Relaxed crystal structures

Zr2GeO2S (P4/nmm), relaxed in r2SCAN:
{"group": "P4/nmm", "origin": 2, "cell": {"a": 3.687, "c": 13.022}, "sites": [["Ge", "2a", 0.75, 0.25, 0], ["Zr", "2c", 0.25, 0.25, 0.1719], ["O", "4f", 0.75, 0.25, 0.2577], ["Zr", "2c", 0.25, 0.25, 0.645], ["S", "2c", 0.25, 0.25, 0.4374]]}

Th2GeO2S (P4/nmm), relaxed in r2SCAN:
{"group": "P4/nmm", "origin": 2, "cell": {"a": 4.018, "c": 14.121}, "sites": [["Ge", "2a", 0.75, 0.25, 0], ["Th", "2c", 0.25, 0.25, 0.1717], ["O", "4f", 0.75, 0.25, 0.2603], ["Th", "2c", 0.25, 0.25, 0.6388], ["S", "2c", 0.25, 0.25, 0.4322]]}

NaCo3GeO8 (R-3m), relaxed in r2SCAN:
{"group": "R-3m", "cell": {"a": 5.623, "c": 16.705}, "sites": [["Ge", "3a", 0, 0, 0], ["Co", "9e", 0.5, 0, 0], ["Na", "3b", 0, 0, 0.5], ["O", "6c", 0, 0, 0.2796], ["O", "18h", 0.4991, 0.5009, 0.2754]]}

NaRh3GeO8 (R-3m), relaxed in r2SCAN:
{"group": "R-3m", "cell": {"a": 6.004, "c": 16.263}, "sites": [["Ge", "3a", 0, 0, 0], ["Rh", "9e", 0.5, 0, 0], ["Na", "3b", 0, 0, 0.5], ["O", "6c", 0, 0, 0.2775], ["O", "18h", 0.5068, 0.4932, 0.2726]]}

LiCo3GeO8 (R-3m), relaxed in r2SCAN:
{"group": "R-3m", "cell": {"a": 5.616, "c": 14.478}, "sites": [["Ge", "3a", 0, 0, 0], ["Co", "9e", 0.5, 0, 0], ["Li", "3b", 0, 0, 0.5], ["O", "6c", 0, 0, 0.2715], ["O", "18h", 0.4984, 0.5016, 0.2663]]}

NaCo4GeO10 (C2/m), relaxed in r2SCAN:
{"group": "C2/m", "cell": {"a": 4.873, "b": 14.019, "c": 5.837, "beta": 104.46}, "sites": [["Ge", "2a", 0, 0, 0], ["Co", "4g", 0, 0.2007, 0], ["Co", "4g", 0, 0.3988, 0], ["Na", "2d", 0, 0.5, 0.5], ["O", "4i", 0.7148, 0, 0.1715], ["O", "8j", 0.2205, 0.0997, 0.1714], ["O", "8j", 0.2138, 0.3003, 0.1612]]}

NaCo2PtGeO8 (C2/m), relaxed in r2SCAN:
{"group": "C2/m", "cell": {"a": 10.022, "b": 5.8, "c": 6.597, "beta": 122.99}, "sites": [["Ge", "2a", 0, 0, 0], ["Pt", "2b", 0, 0.5, 0], ["Co", "4e", 0.25, 0.25, 0], ["Na", "2d", 0, 0.5, 0.5], ["O", "4i", 0.7344, 0, 0.1636], ["O", "4i", 0.2283, 0, 0.1723], ["O", "8j", 0.9766, 0.2407, 0.1777]]}

KRh2GeO6 (P21/m), relaxed in r2SCAN:
{"group": "P2_1/m", "cell": {"a": 5.059, "b": 12.819, "c": 5.072, "beta": 117.42}, "sites": [["K", "2e", 0.0362, 0.25, 0.655], ["Rh", "4f", 0.3412, 0.5002, 0.6597], ["Ge", "2a", 0, 0, 0], ["O", "4f", 0.0004, 0.0764, 0.3238], ["O", "4f", 0.3055, 0.5837, 0.3061], ["O", "4f", 0.3214, 0.0764, 0.9985]]}

AgCo3GeO8 (R-3m), relaxed in r2SCAN:
{"group": "R-3m", "cell": {"a": 5.636, "c": 16.963}, "sites": [["Ge", "3a", 0, 0, 0], ["Co", "9e", 0.5, 0, 0], ["Ag", "3b", 0, 0, 0.5], ["O", "6c", 0, 0, 0.2811], ["O", "18h", 0.499, 0.501, 0.2763]]}
